Relaxed point defects in Sr4Bi6Se13 (P21/m)

Each is one defect in a periodic cell, named by the atoms that it adds and removes. Nearby atoms may have rearranged, and its site needn't be the most stable one. Unless it was free, the lattice is the bulk crystal's, which may come from another functional.

Se in place of one Sr atom (Bi24Se53Sr15, charge -4), relaxed in r2SCAN+rVV10:
92
Lattice="0 -8.4558 0 -17.0455 0 0.0075 0.1946 0 -18.5145" pbc="T T T"
Se -9.532 -5.278 -18.312
Se -9.518 -1.041 -18.349
Bi -5.368 -5.286 -18.124
Bi -5.375 -1.04 -18.116
Se -3.217 -7.395 -17.454
Se -3.22 -3.163 -17.424
Bi -1.235 -5.266 -17.039
Bi -1.224 -1.05 -17.023
Se -16.232 -7.387 -16.832
Se -16.25 -3.163 -16.823
Bi -13.918 -1.029 -16.304
Bi -13.926 -5.282 -16.249
Se -12.09 -7.38 -16.008
Se -12.121 -3.171 -16.019
Sr -8.415 -3.261 -15.812
Sr -8.551 -7.38 -15.658
Se -6.13 -5.311 -15.485
Se -6.152 -1.059 -15.487
Se -1.827 -5.288 -14.363
Se -1.814 -1.032 -14.351
Se -9.956 -1.241 -14.291
Sr -4.21 -7.411 -14.168
Sr -4.233 -3.176 -14.15
Se -10.12 -5.187 -13.922
Sr -16.607 -7.353 -13.754
Sr -16.698 -3.165 -13.72
Se -14.526 -1.061 -13.711
Se -14.439 -5.214 -13.619
Se -7.092 -7.346 -12.653
Sr -12.241 -2.964 -12.694
Se -6.983 -3.106 -12.522
Bi -8.99 -0.832 -11.823
Se -11.603 -8.398 -11.697
Bi -8.607 -5.171 -11.73
Se -3.965 -5.318 -11.584
Se -3.939 -1.031 -11.582
Se -0.351 -7.428 -10.888
Se -0.284 -3.258 -10.774
Se -13.721 -5.259 -10.278
Se -14.133 -1.449 -10.315
Bi -5.357 -7.397 -10.06
Bi -5.314 -3.144 -10.078
Se -10.209 -3.174 -10.003
Bi -1.777 -5.335 -9.552
Bi -1.733 -1.126 -9.543
Se -9.617 -7.141 -9.367
Bi -11.639 -0.81 -9.095
Bi -15.18 -7.474 -8.924
Bi -15.145 -3.336 -8.617
Bi -11.634 -5.24 -8.406
Se -6.532 -5.229 -8.417
Se -6.598 -1.078 -8.43
Se -3.367 -7.452 -8.111
Se -3.254 -3.182 -8.079
Se -16.711 -1.071 -7.554
Se -16.828 -5.62 -7.533
Bi -8.352 -3.118 -7.071
Se -12.998 -7.393 -6.982
Bi -8.234 -7.362 -6.952
Se -12.892 -3.15 -6.838
Se -9.832 -1.009 -6.007
Se -9.795 -5.261 -5.886
Sr -4.565 -5.277 -5.882
Sr -4.586 -1.036 -5.888
Se -2.384 -7.375 -4.853
Se -6.701 -3.152 -4.87
Se -2.39 -3.145 -4.827
Sr -0.173 -5.253 -4.668
Sr -0.178 -1.022 -4.671
Se -6.541 -7.367 -4.589
Sr -12.613 -1.026 -4.462
Sr -12.659 -5.257 -4.406
Se -15.047 -7.375 -4.125
Se -15.063 -3.139 -4.112
Se -10.662 -7.368 -3.114
Se -10.643 -3.155 -3.116
Sr -8.316 -1.015 -3.067
Sr -8.274 -5.285 -2.97
Se -4.721 -5.228 -2.575
Se -4.73 -1.079 -2.577
Bi -2.945 -7.386 -2.193
Bi -2.909 -3.148 -2.141
Se -0.654 -5.296 -1.632
Se -0.656 -1.009 -1.63
Bi -15.592 -7.383 -1.442
Bi -15.595 -3.157 -1.428
Se -13.623 -1.051 -1.155
Se -13.636 -5.253 -1.126
Bi -11.448 -3.148 -0.482
Bi -11.472 -7.395 -0.423
Se -7.274 -3.168 -0.354
Se -7.298 -7.388 -0.299

Se in place of one Sr atom (Bi24Se53Sr15, charge +1, atomic moments summing to 0.7 μB), loosely relaxed in r2SCAN+rVV10:
92
Lattice="0 -8.4558 0 -17.0455 0 0.0075 0.1946 0 -18.5145" pbc="T T T"
Se -9.55 -5.282 -18.094
Bi -5.431 -5.286 -18.109
Se -9.553 -1.068 -18.092
Bi -5.431 -1.064 -18.11
Se -3.234 -7.403 -17.491
Se -3.227 -3.175 -17.385
Bi -1.27 -5.299 -17.101
Bi -1.269 -1.048 -17.101
Se -16.189 -7.403 -17.031
Se -16.212 -3.172 -16.858
Bi -14.014 -5.331 -16.37
Bi -14.018 -1.023 -16.367
Se -12.165 -7.402 -15.885
Sr -8.593 -7.399 -15.557
Se -12.346 -3.177 -15.626
Se -6.235 -5.285 -15.46
Sr -8.594 -3.17 -15.535
Se -6.235 -1.061 -15.461
Se -1.715 -5.431 -14.406
Se -1.715 -0.919 -14.407
Sr -4.211 -7.403 -14.248
Sr -4.232 -3.175 -14.232
Se -16.571 -7.402 -14.006
Sr -16.803 -3.174 -13.827
Se -14.877 -5.615 -13.686
Se -14.875 -0.735 -13.682
Se -10.166 -5.304 -13.599
Se -10.165 -1.042 -13.599
Sr -12.294 -7.402 -12.57
Se -6.999 -7.399 -12.561
Se -7.016 -3.171 -12.55
Sr -12.045 -3.173 -12.373
Se -3.866 -5.266 -11.617
Se -3.866 -1.064 -11.615
Bi -8.503 -5.301 -11.425
Bi -8.504 -1.036 -11.424
Se -0.284 -7.39 -11.014
Se -0.257 -3.162 -10.904
Se -13.561 -5.252 -10.504
Se -13.561 -1.092 -10.503
Bi -5.194 -7.393 -10.077
Bi -5.179 -3.165 -10.08
Se -10.192 -7.402 -9.965
Se -10.106 -3.172 -9.899
Bi -1.683 -5.298 -9.644
Bi -1.682 -1.032 -9.643
Bi -15.161 -7.399 -9.047
Bi -15.114 -3.171 -8.975
Se -6.611 -5.292 -8.525
Se -6.612 -1.038 -8.529
Bi -11.623 -5.298 -8.426
Bi -11.623 -1.051 -8.425
Se -3.198 -7.391 -8.123
Se -3.187 -3.162 -8.124
Se -16.522 -5.305 -7.688
Se -16.522 -1.041 -7.689
Bi -8.281 -7.4 -7.054
Se -12.999 -7.399 -6.979
Bi -8.278 -3.172 -7.038
Se -12.977 -3.173 -6.939
Se -9.836 -5.274 -5.958
Se -9.836 -1.063 -5.958
Sr -4.533 -5.287 -5.928
Sr -4.534 -1.056 -5.929
Se -6.67 -7.4 -4.875
Se -2.356 -7.403 -4.889
Se -6.666 -3.172 -4.859
Se -2.36 -3.175 -4.876
Sr -0.111 -5.294 -4.748
Sr -0.111 -1.059 -4.749
Sr -12.604 -5.289 -4.243
Sr -12.603 -1.058 -4.246
Se -14.974 -7.404 -4.146
Se -14.987 -3.175 -4.096
Se -10.595 -7.404 -2.991
Sr -8.216 -5.294 -2.923
Se -10.621 -3.174 -2.923
Sr -8.215 -1.059 -2.921
Se -4.762 -5.291 -2.593
Se -4.762 -1.059 -2.593
Bi -2.942 -7.401 -2.226
Bi -2.941 -3.174 -2.224
Se -0.666 -5.286 -1.706
Se -0.665 -1.07 -1.708
Bi -15.634 -7.406 -1.459
Bi -15.641 -3.178 -1.433
Se -13.663 -5.298 -0.966
Se -13.664 -1.053 -0.964
Bi -11.43 -7.403 -0.349
Se -7.34 -7.403 -0.301
Bi -11.445 -3.175 -0.309
Se -7.341 -3.175 -0.305

Se in place of one Sr atom (Bi24Se53Sr15, charge -1, atomic moments summing to 0.6 μB), relaxed in r2SCAN+rVV10:
92
Lattice="0 -8.4558 0 -17.0455 0 0.0075 0.1946 0 -18.5145" pbc="T T T"
Se -9.53 -5.28 -18.251
Se -9.529 -1.045 -18.253
Bi -5.365 -5.27 -18.165
Bi -5.364 -1.057 -18.159
Se -3.23 -7.389 -17.469
Se -3.225 -3.158 -17.446
Bi -1.242 -5.277 -17.053
Bi -1.243 -1.035 -17.055
Se -16.232 -7.382 -16.815
Se -16.229 -3.156 -16.831
Bi -13.959 -5.261 -16.213
Bi -13.96 -1.057 -16.208
Se -12.092 -7.386 -15.95
Se -12.129 -3.156 -15.954
Sr -8.44 -7.386 -15.864
Sr -8.483 -3.157 -15.883
Se -6.214 -5.259 -15.499
Se -6.216 -1.06 -15.497
Se -1.861 -5.289 -14.385
Se -1.861 -1.022 -14.386
Sr -4.242 -7.388 -14.22
Sr -4.219 -3.16 -14.222
Sr -16.676 -7.381 -13.754
Sr -16.75 -3.152 -13.773
Se -10.163 -4.746 -13.675
Se -10.164 -1.575 -13.669
Se -10.487 -7.377 -13.609
Se -14.532 -5.253 -13.61
Se -14.528 -1.056 -13.604
Se -7.117 -7.407 -12.581
Sr -12.535 -3.167 -12.415
Se -6.979 -3.181 -12.421
Se -3.917 -5.304 -11.603
Se -3.911 -1.059 -11.603
Bi -8.63 -5.248 -11.453
Bi -8.628 -1.092 -11.452
Se -0.325 -7.42 -10.855
Se -0.265 -3.188 -10.821
Se -13.734 -5.254 -10.3
Se -13.737 -1.135 -10.291
Bi -5.279 -7.407 -10.123
Bi -5.234 -3.175 -10.058
Se -10.238 -3.19 -9.87
Se -10.122 -7.426 -9.703
Bi -1.739 -5.3 -9.553
Bi -1.736 -1.088 -9.55
Bi -15.212 -7.421 -8.893
Bi -15.134 -3.195 -8.816
Se -6.678 -5.276 -8.567
Se -6.667 -1.084 -8.551
Bi -11.698 -5.323 -8.394
Bi -11.696 -1.05 -8.388
Se -3.318 -7.411 -8.119
Se -3.226 -3.192 -8.056
Se -16.692 -5.371 -7.579
Se -16.687 -1.022 -7.578
Bi -8.342 -7.415 -7.101
Bi -8.343 -3.188 -7.077
Se -13.044 -7.419 -6.859
Se -12.974 -3.197 -6.804
Se -9.836 -5.312 -5.943
Sr -4.579 -5.298 -5.936
Se -9.835 -1.054 -5.94
Sr -4.581 -1.059 -5.936
Se -6.673 -7.405 -4.872
Se -2.396 -7.398 -4.879
Se -6.688 -3.179 -4.898
Se -2.393 -3.17 -4.855
Sr -0.172 -5.287 -4.674
Sr -0.173 -1.051 -4.675
Sr -12.643 -5.283 -4.256
Sr -12.645 -1.06 -4.254
Se -15.049 -7.396 -4.076
Se -15.057 -3.168 -4.086
Se -10.613 -3.172 -3.055
Se -10.63 -7.401 -3.038
Sr -8.25 -5.303 -3.005
Sr -8.248 -1.053 -3.002
Se -4.749 -5.271 -2.599
Se -4.749 -1.067 -2.597
Bi -2.935 -7.394 -2.216
Bi -2.924 -3.165 -2.195
Se -0.673 -5.297 -1.638
Se -0.673 -1.04 -1.638
Bi -15.611 -7.395 -1.405
Bi -15.612 -3.169 -1.411
Se -13.64 -5.268 -1.066
Se -13.641 -1.064 -1.066
Bi -11.472 -7.393 -0.387
Se -7.27 -7.392 -0.379
Bi -11.471 -3.164 -0.419
Se -7.282 -3.163 -0.391

Se in place of one Sr atom (Bi24Se53Sr15, charge -3, atomic moments summing to 0.7 μB), relaxed in r2SCAN+rVV10:
92
Lattice="0 -8.4558 0 -17.0455 0 0.0075 0.1946 0 -18.5145" pbc="T T T"
Se -9.537 -5.269 -18.31
Se -9.531 -1.036 -18.328
Bi -5.379 -5.28 -18.117
Bi -5.387 -1.033 -18.117
Se -3.213 -7.383 -17.457
Se -3.213 -3.156 -17.434
Bi -1.232 -5.259 -17.042
Bi -1.223 -1.038 -17.045
Se -16.211 -7.384 -16.847
Se -16.231 -3.146 -16.839
Bi -13.916 -5.273 -16.27
Bi -13.902 -1.025 -16.285
Se -12.079 -7.369 -16.019
Se -12.1 -3.17 -16.013
Sr -8.473 -3.237 -15.763
Sr -8.587 -7.398 -15.627
Se -6.166 -5.299 -15.481
Se -6.182 -1.053 -15.492
Se -1.809 -5.276 -14.363
Se -1.803 -1.021 -14.367
Sr -4.207 -7.399 -14.196
Sr -4.223 -3.163 -14.185
Se -10.047 -1.235 -14.145
Se -10.118 -5.225 -13.875
Sr -16.589 -7.357 -13.773
Sr -16.667 -3.14 -13.746
Se -14.448 -1.036 -13.669
Se -14.436 -5.224 -13.642
Se -7.081 -7.386 -12.651
Sr -12.261 -3.09 -12.678
Se -6.984 -3.079 -12.537
Bi -8.9 -0.922 -11.754
Bi -8.571 -5.193 -11.702
Se -3.97 -5.313 -11.586
Se -3.929 -1.038 -11.582
Se -11.45 -8.098 -11.376
Se -0.348 -7.443 -10.906
Se -0.274 -3.26 -10.8
Se -13.724 -5.269 -10.304
Se -14.03 -1.452 -10.338
Bi -5.346 -7.411 -10.07
Se -10.237 -3.197 -10.057
Bi -5.302 -3.154 -10.062
Bi -1.775 -5.348 -9.575
Bi -1.727 -1.127 -9.564
Se -9.634 -7.113 -9.431
Bi -15.18 -7.482 -8.959
Bi -11.696 -0.951 -8.883
Bi -15.169 -3.338 -8.694
Bi -11.647 -5.252 -8.426
Se -6.556 -5.242 -8.434
Se -6.604 -1.076 -8.425
Se -3.342 -7.452 -8.127
Se -3.24 -3.199 -8.094
Se -16.792 -5.615 -7.567
Se -16.689 -1.079 -7.585
Bi -8.333 -3.151 -7.07
Se -12.995 -7.411 -7.002
Bi -8.258 -7.386 -6.945
Se -12.903 -3.111 -6.875
Se -9.843 -1.026 -6.022
Se -9.815 -5.276 -5.911
Sr -4.565 -5.273 -5.905
Sr -4.576 -1.046 -5.902
Se -2.397 -7.371 -4.864
Se -6.71 -3.155 -4.872
Se -2.394 -3.144 -4.843
Se -6.606 -7.376 -4.678
Sr -0.176 -5.253 -4.685
Sr -0.179 -1.014 -4.696
Sr -12.651 -5.251 -4.378
Sr -12.628 -1.021 -4.415
Se -15.046 -7.368 -4.138
Se -15.063 -3.137 -4.129
Se -10.649 -7.371 -3.119
Se -10.644 -3.149 -3.109
Sr -8.292 -5.275 -2.951
Sr -8.323 -1.029 -3.026
Se -4.751 -5.24 -2.589
Se -4.754 -1.061 -2.592
Bi -2.957 -7.38 -2.2
Bi -2.93 -3.147 -2.162
Se -0.671 -1.016 -1.655
Se -0.67 -5.279 -1.648
Bi -15.594 -7.378 -1.453
Bi -15.608 -3.149 -1.44
Se -13.644 -5.253 -1.133
Se -13.637 -1.04 -1.146
Bi -11.456 -3.145 -0.469
Bi -11.481 -7.385 -0.421
Se -7.309 -7.381 -0.301
Se -7.288 -3.16 -0.336

Se in place of one Bi atom (Bi23Se53Sr16, charge +1), loosely relaxed in r2SCAN+rVV10:
92
Lattice="0 -8.4558 0 -17.0455 0 0.0075 0.1946 0 -18.5145" pbc="T T T"
Se -9.569 -5.27 -18.247
Se -9.569 -1.067 -18.247
Bi -5.423 -5.296 -18.103
Bi -5.423 -1.049 -18.105
Se -3.223 -7.4 -17.466
Se -3.224 -3.175 -17.464
Bi -1.256 -5.277 -17.071
Bi -1.256 -1.066 -17.073
Se -16.194 -7.4 -16.851
Se -16.198 -3.171 -16.844
Bi -13.928 -5.298 -16.321
Bi -13.928 -1.052 -16.318
Se -12.085 -3.173 -16.043
Se -12.096 -7.401 -15.939
Sr -8.607 -7.4 -15.581
Sr -8.612 -3.17 -15.602
Se -6.255 -5.285 -15.477
Se -6.254 -1.06 -15.479
Se -1.831 -5.283 -14.387
Se -1.831 -1.063 -14.389
Sr -4.212 -7.402 -14.259
Sr -4.235 -3.173 -14.276
Sr -16.695 -7.399 -13.807
Sr -16.703 -3.173 -13.789
Se -10.153 -5.278 -13.668
Se -10.156 -1.07 -13.669
Se -14.455 -5.276 -13.644
Se -14.457 -1.069 -13.64
Sr -12.282 -7.401 -12.623
Se -7.005 -7.402 -12.591
Sr -12.275 -3.174 -12.606
Se -6.982 -3.172 -12.545
Se -3.866 -5.339 -11.562
Se -3.867 -0.99 -11.567
Bi -8.532 -5.283 -11.495
Bi -8.533 -1.059 -11.496
Se -0.218 -7.39 -10.869
Se -0.159 -3.173 -10.825
Se -13.574 -5.269 -10.376
Se -13.568 -1.083 -10.375
Se -10.236 -7.402 -10.08
Bi -5.18 -7.395 -10.146
Se -10.194 -3.178 -10.029
Bi -5.244 -3.167 -9.993
Bi -1.665 -5.288 -9.585
Bi -1.663 -1.048 -9.586
Bi -15.103 -7.402 -8.889
Bi -15.062 -3.173 -8.841
Bi -11.551 -5.325 -8.493
Se -6.643 -5.198 -8.476
Se -6.654 -1.13 -8.478
Bi -11.55 -1.028 -8.49
Se -3.225 -7.4 -8.132
Se -3.178 -3.16 -8.103
Se -16.537 -5.302 -7.606
Se -16.54 -1.051 -7.608
Bi -8.143 -3.175 -7.152
Se -12.917 -7.403 -6.929
Se -12.757 -3.174 -6.864
Se -8.424 -7.405 -6.6
Sr -4.54 -5.255 -5.961
Sr -4.541 -1.077 -5.962
Se -9.687 -5.483 -5.908
Se -9.687 -0.863 -5.896
Se -6.768 -7.396 -4.865
Se -2.426 -7.394 -4.882
Se -6.666 -3.168 -4.888
Se -2.405 -3.167 -4.872
Sr -0.186 -5.286 -4.7
Sr -0.187 -1.048 -4.703
Sr -12.684 -5.299 -4.272
Sr -12.683 -1.033 -4.27
Se -15.062 -7.395 -4.12
Se -15.059 -3.165 -4.129
Se -10.608 -3.168 -3.189
Se -10.627 -7.395 -3.027
Sr -8.281 -5.256 -2.805
Sr -8.28 -1.088 -2.803
Se -4.834 -5.322 -2.628
Se -4.835 -1.013 -2.628
Bi -2.986 -7.393 -2.209
Bi -3.01 -3.165 -2.229
Se -0.741 -5.259 -1.67
Se -0.74 -1.077 -1.672
Bi -15.649 -7.397 -1.438
Bi -15.671 -3.17 -1.449
Se -13.694 -5.287 -1.066
Se -13.694 -1.045 -1.061
Bi -11.466 -3.17 -0.454
Bi -11.481 -7.397 -0.411
Se -7.357 -7.402 -0.276
Se -7.334 -3.172 -0.297

Sr in place of one Se atom (Bi24Se51Sr17, charge +2), loosely relaxed in r2SCAN+rVV10:
92
Lattice="0 -8.4558 0 -17.0455 0 0.0075 0.1946 0 -18.5145" pbc="T T T"
Se -9.574 -5.282 -18.209
Se -9.575 -1.058 -18.208
Bi -5.469 -5.273 -18.066
Bi -5.469 -1.071 -18.065
Se -3.186 -7.4 -17.646
Se -3.206 -3.175 -17.519
Bi -1.221 -5.279 -17.127
Bi -1.22 -1.067 -17.125
Se -16.188 -7.401 -16.859
Se -16.175 -3.17 -16.922
Bi -13.901 -5.3 -16.291
Bi -13.903 -1.054 -16.29
Se -12.087 -7.401 -15.912
Se -12.097 -3.175 -15.912
Sr -8.652 -3.17 -15.578
Sr -8.645 -7.396 -15.543
Se -6.281 -5.285 -15.451
Se -6.282 -1.059 -15.45
Se -1.863 -5.301 -14.447
Sr -4.25 -3.175 -14.358
Se -1.865 -1.05 -14.445
Sr -4.269 -7.4 -14.272
Sr -16.719 -3.176 -13.956
Sr -16.724 -7.404 -13.822
Se -14.501 -5.285 -13.631
Se -10.206 -5.272 -13.606
Se -14.5 -1.066 -13.63
Se -10.204 -1.071 -13.605
Se -7.078 -7.396 -12.69
Sr -12.323 -7.401 -12.589
Sr -12.326 -3.174 -12.577
Se -7.03 -3.175 -12.569
Se -4.034 -5.241 -11.692
Se -4.075 -1.079 -11.706
Bi -8.513 -5.334 -11.511
Bi -8.506 -1.009 -11.514
Se -0.09 -3.151 -11
Se -0.273 -7.389 -10.877
Se -13.609 -5.247 -10.369
Se -13.608 -1.092 -10.369
Bi -1.826 -5.091 -10.099
Bi -1.898 -1.202 -10.091
Se -10.199 -7.398 -9.965
Bi -5.369 -3.188 -9.961
Se -10.12 -3.175 -9.886
Bi -4.852 -7.425 -9.823
Bi -15.017 -7.397 -8.854
Bi -14.999 -3.169 -8.864
Bi -11.545 -5.28 -8.442
Bi -11.542 -1.068 -8.441
Se -6.389 -5.336 -8.332
Se -3.147 -3.16 -8.26
Se -6.389 -1.005 -8.325
Sr -1.598 -7.377 -7.771
Se -16.581 -5.27 -7.635
Se -16.601 -1.064 -7.646
Bi -8.277 -7.411 -7.015
Bi -8.273 -3.182 -6.98
Se -12.927 -7.403 -6.901
Se -12.923 -3.168 -6.909
Se -9.82 -5.276 -5.969
Se -9.821 -1.071 -5.968
Sr -4.709 -5.21 -5.635
Sr -4.703 -1.13 -5.641
Se -2.478 -7.397 -5.022
Se -2.425 -3.173 -4.889
Se -6.766 -7.401 -4.765
Sr -0.143 -5.248 -4.676
Se -6.797 -3.17 -4.692
Sr -0.144 -1.094 -4.682
Sr -12.659 -5.29 -4.251
Sr -12.66 -1.048 -4.25
Se -15.069 -7.398 -4.124
Se -15.029 -3.169 -4.133
Se -10.648 -7.399 -3.048
Se -10.651 -3.171 -3.044
Sr -8.327 -5.296 -2.798
Sr -8.328 -1.052 -2.795
Se -4.783 -5.299 -2.497
Se -4.782 -1.044 -2.498
Bi -2.939 -3.17 -2.174
Bi -2.981 -7.399 -2.092
Se -0.712 -5.284 -1.682
Se -0.713 -1.057 -1.684
Bi -15.623 -7.401 -1.437
Bi -15.613 -3.173 -1.445
Se -13.683 -5.287 -1.051
Se -13.683 -1.049 -1.048
Bi -11.471 -7.4 -0.402
Bi -11.477 -3.172 -0.403
Se -7.362 -7.401 -0.253
Se -7.375 -3.171 -0.253

Sr in place of one Se atom (Bi24Se51Sr17, charge +4), loosely relaxed in r2SCAN+rVV10:
92
Lattice="0 -8.4558 0 -17.0455 0 0.0075 0.1946 0 -18.5145" pbc="T T T"
Se -9.599 -5.29 -18.234
Se -9.616 -1.059 -18.233
Bi -5.501 -5.284 -18.021
Bi -5.494 -1.075 -18.014
Se -3.168 -7.393 -17.679
Se -3.192 -3.198 -17.553
Bi -1.15 -5.281 -17.189
Bi -1.233 -1.068 -17.146
Se -16.158 -3.175 -16.937
Se -16.183 -7.411 -16.805
Bi -13.912 -5.316 -16.269
Bi -13.852 -1.058 -16.29
Se -12.063 -7.397 -15.902
Se -12.073 -3.198 -15.89
Sr -8.716 -7.41 -15.769
Sr -8.688 -3.187 -15.651
Se -6.354 -5.337 -15.392
Se -6.354 -1.052 -15.387
Se -1.886 -1.079 -14.481
Sr -4.258 -7.445 -14.357
Se -1.818 -5.31 -14.402
Sr -4.287 -3.191 -14.39
Sr -16.666 -3.148 -13.993
Sr -16.714 -7.504 -13.726
Se -14.519 -5.31 -13.602
Se -10.091 -5.327 -13.575
Se -14.423 -1.077 -13.641
Se -10.12 -1.039 -13.59
Sr -12.29 -7.395 -12.595
Sr -12.288 -3.189 -12.615
Se -7.009 -3.142 -12.393
Se -6.84 -7.545 -12.189
Se -4.299 -5.374 -11.909
Se -3.832 -1.327 -11.635
Bi -8.587 -5.291 -11.352
Bi -8.636 -1.114 -11.365
Bi -1.732 -4.813 -11.299
Se -16.875 -2.357 -11.091
Se -0.638 -7.242 -10.779
Se -13.658 -5.134 -10.373
Se -13.489 -1.064 -10.373
Bi -5.26 -3.296 -10.131
Bi -5.191 -7.533 -10.041
Se -10.22 -7.34 -9.934
Se -10.138 -3.266 -9.891
Bi -1.771 -1.378 -9.66
Bi -14.974 -7.332 -8.887
Bi -15.006 -3.064 -8.825
Se -2.676 -3.958 -8.739
Se -6.381 -5.499 -8.392
Bi -11.624 -5.273 -8.417
Bi -11.555 -1.051 -8.388
Se -6.284 -1.102 -8.379
Sr -1.581 -6.738 -7.953
Se -16.646 -0.859 -7.622
Se -16.159 -5.256 -7.396
Bi -8.296 -7.425 -6.986
Bi -8.342 -3.197 -6.953
Se -12.955 -7.469 -6.932
Se -12.909 -3.105 -6.895
Se -9.864 -5.317 -5.969
Se -9.829 -1.106 -5.904
Sr -4.789 -5.242 -5.563
Sr -4.761 -1.068 -5.52
Se -2.525 -7.363 -5.164
Se -2.509 -3.168 -4.999
Se -6.833 -7.394 -4.712
Se -6.847 -3.173 -4.69
Sr -0.245 -1.05 -4.721
Sr -0.207 -5.238 -4.6
Sr -12.752 -5.276 -4.205
Sr -12.725 -1.057 -4.208
Se -15.124 -7.396 -4.097
Se -15.105 -3.138 -4.138
Se -10.703 -7.392 -3.066
Se -10.707 -3.186 -3.039
Sr -8.384 -5.293 -2.778
Sr -8.397 -1.059 -2.786
Se -4.824 -5.291 -2.453
Se -4.824 -1.039 -2.44
Bi -2.982 -3.159 -2.211
Bi -3.008 -7.388 -2.115
Se -0.755 -1.051 -1.702
Se -0.758 -5.281 -1.61
Bi -15.639 -3.137 -1.455
Bi -15.648 -7.42 -1.416
Se -13.731 -5.279 -1.036
Se -13.706 -1.053 -1.042
Bi -11.519 -7.393 -0.43
Bi -11.523 -3.188 -0.405
Se -7.371 -7.413 -0.245
Se -7.391 -3.174 -0.215

Sr in place of one Se atom (Bi24Se51Sr17, charge -2), relaxed in r2SCAN+rVV10:
92
Lattice="0 -8.4558 0 -17.0455 0 0.0075 0.1946 0 -18.5145" pbc="T T T"
Se -9.655 -5.19 -18.213
Bi -5.497 -5.199 -18.076
Se -9.64 -0.991 -18.136
Bi -5.425 -1.068 -18.003
Se -3.492 -7.402 -17.418
Se -3.402 -3.089 -17.422
Bi -1.369 -0.725 -16.928
Bi -0.759 -5.798 -16.75
Se -16.117 -2.804 -16.816
Bi -13.755 -1.019 -16.214
Bi -14.359 -5.254 -16.137
Se -12.198 -7.147 -15.874
Se -12.086 -3.077 -15.851
Sr -8.707 -7.328 -15.668
Sr -8.72 -3.089 -15.619
Se -6.377 -5.226 -15.438
Se -6.374 -1.012 -15.392
Sr -4.295 -3.136 -14.354
Sr -4.338 -7.351 -14.279
Se -1.845 -5.335 -14.294
Se -1.906 -0.955 -14.273
Sr -16.791 -3.108 -13.855
Sr -16.735 -7.352 -13.612
Se -10.191 -5.225 -13.601
Se -14.484 -0.988 -13.62
Se -10.188 -0.975 -13.607
Se -14.596 -5.184 -13.372
Sr -12.333 -7.314 -12.576
Sr -12.318 -3.107 -12.551
Se -7.006 -3.133 -12.561
Se -7 -7.326 -12.537
Se -3.832 -5.268 -11.603
Se -3.914 -1.079 -11.618
Bi -8.523 -5.233 -11.472
Bi -8.522 -1.01 -11.478
Se -0.245 -3.196 -10.903
Se -0.084 -7.431 -10.664
Se -13.66 -0.97 -10.293
Se -13.624 -5.41 -10.218
Bi -5.161 -7.388 -10.088
Bi -5.179 -3.183 -10.11
Se -10.197 -3.083 -10.085
Se -10.185 -7.361 -10.036
Bi -1.696 -1.113 -9.587
Bi -1.66 -5.318 -9.541
Bi -15.146 -3.164 -8.923
Bi -15.124 -7.406 -8.47
Bi -11.484 -5.254 -8.474
Se -6.561 -5.32 -8.519
Bi -11.532 -1.055 -8.471
Se -6.529 -1.04 -8.525
Se -3.174 -7.421 -8.09
Se -3.216 -3.204 -8.094
Se -16.748 -1.259 -7.602
Se -16.646 -5.164 -7.528
Bi -8.19 -7.457 -7.076
Bi -8.155 -3.161 -7.049
Se -12.583 -7.298 -6.912
Se -12.924 -3.105 -6.927
Se -9.609 -5.266 -5.996
Se -9.741 -1.105 -5.979
Sr -4.55 -5.41 -5.864
Sr -4.525 -1.186 -5.851
Se -15.364 -7.895 -5.287
Se -6.643 -7.484 -4.871
Se -2.466 -7.629 -4.772
Se -6.628 -3.217 -4.835
Se -2.481 -3.424 -4.722
Sr -0.277 -5.597 -4.574
Sr -0.278 -1.458 -4.589
Sr -12.197 -5.143 -4.507
Sr -12.525 -1.025 -4.389
Se -14.993 -3.648 -3.991
Se -10.504 -7.374 -3.014
Se -10.585 -3.093 -2.966
Bi -14.473 -6.887 -2.943
Sr -8.195 -5.279 -2.762
Sr -8.187 -1.026 -2.761
Se -4.837 -5.373 -2.511
Se -4.827 -1.136 -2.476
Bi -3.06 -7.501 -2.094
Bi -2.981 -3.283 -1.953
Se -0.812 -1.145 -1.606
Se -0.76 -5.313 -1.485
Se -13.783 -0.854 -1.438
Bi -15.757 -3.278 -1.313
Se -13.821 -5.212 -0.52
Bi -11.51 -7.353 -0.395
Se -7.421 -7.316 -0.318
Se -7.436 -3.161 -0.348
Bi -11.573 -3.112 -0.34
Sr -16.008 -7.595 -0.225
